Computed properties of Li2IrI3Br3 (P1)

Li2IrI3Br3 was derived from Li2IrBr6 (P-31m; itself a constructed crystal) by replacing 50% of the Br by I in an ordered pattern.

We optimised the atoms and lattice with plane-wave r2SCAN+D3(BJ) in our DFT code. For comparison we relaxed it with the hybrid HSE06+D3(BJ) (our DFT code).

Computing times, on virtual CPUs of a shared AMD EPYC server
Method | k-points | One run
r2SCAN+D3(BJ) (our DFT code) | 6×6×5 | 4 min on 1 CPU
LAK (VASP) | 6×6×5 | not given
HSE06+D3(BJ) (our DFT code) | 6×6×5 | 2.4 min on 6 CPUs
One run is the wall time to compute the 9-atom cell from scratch, at fixed geometry with those k-points, plus any analysis of its bands, orbitals and charges, which differs between methods.

The formation energy's elemental references include the Br2 molecule and the I2 molecule. HSE06+D3(BJ) (our DFT code): In tests on layered crystals, this functional made a layer's own lattice about 1% too small, and put the layers about 3% too close. HSE06+D3(BJ) tends to make a metal's bands too wide and its moments too large, so a GGA is often nearer to measurement. The density of states is a broadened average over interpolated bands, and can be 20% or more from the value at the Fermi level itself. A review of the runs doubts the band gap from r2SCAN+D3(BJ) (our DFT code), LAK (VASP), SCAN+rVV10 (VASP) and HSE06+D3(BJ) (our DFT code), as a missing or small moment may come from starting with too little spin, or none.

The crystal is triclinic (P1). Its primitive cell in JSON:
{"lattice_angstrom": [[6.8405, -0.086, -0.1072], [-3.4954, 5.8956, 0.0502], [-0.0988, -0.0034, 6.2887]], "species": ["Li", "Li", "I", "I", "I", "Br", "Br", "Br", "Ir"], "fractional": [[0.3137, 0.677, 0.983], [0.701, 0.3234, 0.9852], [0.3164, 0.0044, 0.257], [0.6767, 0.6796, 0.2426], [0.3156, 0.3172, 0.7596], [0.6857, 0.9947, 0.7678], [0.0055, 0.3078, 0.2231], [0.9886, 0.6956, 0.7774], [0.997, 0.0002, 0.0043]]}

Formation energy (eV/atom): r2SCAN+D3(BJ) gives −1.009, HSE06+D3(BJ) gives −1.032
Volume per atom (Å³): r2SCAN+D3(BJ) gives 27.96, HSE06+D3(BJ) gives 26.05
Bulk modulus (GPa): r2SCAN+D3(BJ) gives 18
Density of states within 0.4 eV of E_F (states/eV per atom): r2SCAN+D3(BJ) gives 0.59, HSE06+D3(BJ) gives 0.28

It has no band gap in r2SCAN+D3(BJ), and the states at the Fermi level are mainly I p and Ir d. It has none in HSE06+D3(BJ) either. Local-orbital vdW-DF2 in the program SIESTA disagrees on the volume per atom, giving 31.09 Å³. SCAN+rVV10 in the program VASP has no result, as its relaxation didn't settle in 14 steps.

At 0 K, rVV10 in our DFT code finds no imaginary vibration at the zone centre.